Relaxed surfaces of Cs3Na2GeAs3 (C2/m)

Miller indices refer to the conventional cell with roughly a = 6.9 Å, b = 19.8 Å, c = 8.4 Å, beta = 90.5°. A slab's termination, or an adsorbate's site, needn't be the most stable one. Unless it was free, the lattice is the bulk crystal's, which may come from another functional.

A (001) slab (12 As, 12 Cs, 4 Ge and 8 Na atoms), relaxed in r2SCAN+rVV10:
36
Lattice="6.9934 0 0 -3.4967 10.3086 0 0 0 30.3186" pbc="T T F"
Cs 1.794 0 8.188
Cs 5.119 3.433 8.443
Cs 1.623 6.876 8.443
As 1.491 3.199 9.746
As -2.006 7.11 9.746
As 5.677 0 9.88
Ge 0.007 1.786 11.145
Ge 3.504 8.522 11.145
Na 3.498 1.612 11.157
Na 3.51 5.048 11.199
Na 0.013 5.261 11.199
Na 0.001 8.697 11.157
As 1.333 0 12.406
As 5.508 3.185 12.577
As 2.011 7.124 12.577
Cs 1.86 3.388 13.929
Cs -1.637 6.921 13.929
Cs 5.257 0 14.083
Cs 1.909 0 16.236
Cs 5.306 3.388 16.39
Cs 1.81 6.921 16.39
As 1.658 3.185 17.742
As -1.838 7.124 17.742
As 5.833 0 17.912
Na 3.656 5.048 19.12
Na 0.159 5.261 19.12
Na 3.669 1.612 19.162
Ge 0.165 1.786 19.173
Ge 3.662 8.522 19.173
Na 0.172 8.697 19.162
As 1.489 0 20.438
As 5.675 3.199 20.573
As 2.178 7.11 20.573
Cs 2.047 3.433 21.875
Cs -1.45 6.876 21.875
Cs 5.372 0 22.131

A (001) slab (18 As, 18 Cs, 6 Ge and 12 Na atoms), relaxed in r2SCAN+rVV10 with the first 18 atoms held:
54
Lattice="6.9934 0 0 -3.4967 10.3086 0 0 0 38.4032" pbc="T T F"
Cs 1.916 0 16.275
Cs 5.314 3.395 16.406
Cs 1.818 6.914 16.406
As 1.66 3.209 17.737
As -1.837 7.1 17.737
As 5.822 0 17.921
Na 3.669 1.634 19.202
Ge 0.173 1.799 19.202
Na 3.669 5.04 19.202
Na 0.173 5.268 19.202
Ge 3.669 8.509 19.202
Na 0.173 8.674 19.202
As 1.517 0 20.482
As 5.679 3.209 20.666
As 2.182 7.1 20.666
Cs 2.025 3.395 21.997
Cs -1.472 6.914 21.997
Cs 5.423 0 22.129
Cs 1.794 0 8.188
Cs 5.119 3.433 8.443
Cs 1.623 6.876 8.443
As 1.491 3.199 9.746
As -2.006 7.11 9.746
As 5.677 0 9.88
Ge 0.007 1.786 11.145
Ge 3.504 8.522 11.145
Na 3.498 1.612 11.157
Na 3.51 5.048 11.199
Na 0.013 5.261 11.199
Na 0.001 8.697 11.157
As 1.333 0 12.406
As 5.508 3.185 12.577
As 2.011 7.124 12.577
Cs 1.86 3.388 13.929
Cs -1.637 6.921 13.929
Cs 5.257 0 14.083
Cs 2.082 0 24.32
Cs 5.479 3.388 24.474
Cs 1.982 6.921 24.474
As 1.831 3.185 25.827
As -1.666 7.124 25.827
As 6.006 0 25.997
Na 3.841 1.612 27.246
Na 3.829 5.048 27.204
Na 0.332 5.261 27.204
Na 0.345 8.697 27.246
Ge 0.338 1.786 27.258
Ge 3.835 8.522 27.258
As 1.662 0 28.523
As 5.848 3.199 28.657
As 2.351 7.11 28.657
Cs 2.22 3.433 29.96
Cs -1.277 6.876 29.96
Cs 5.545 0 30.215
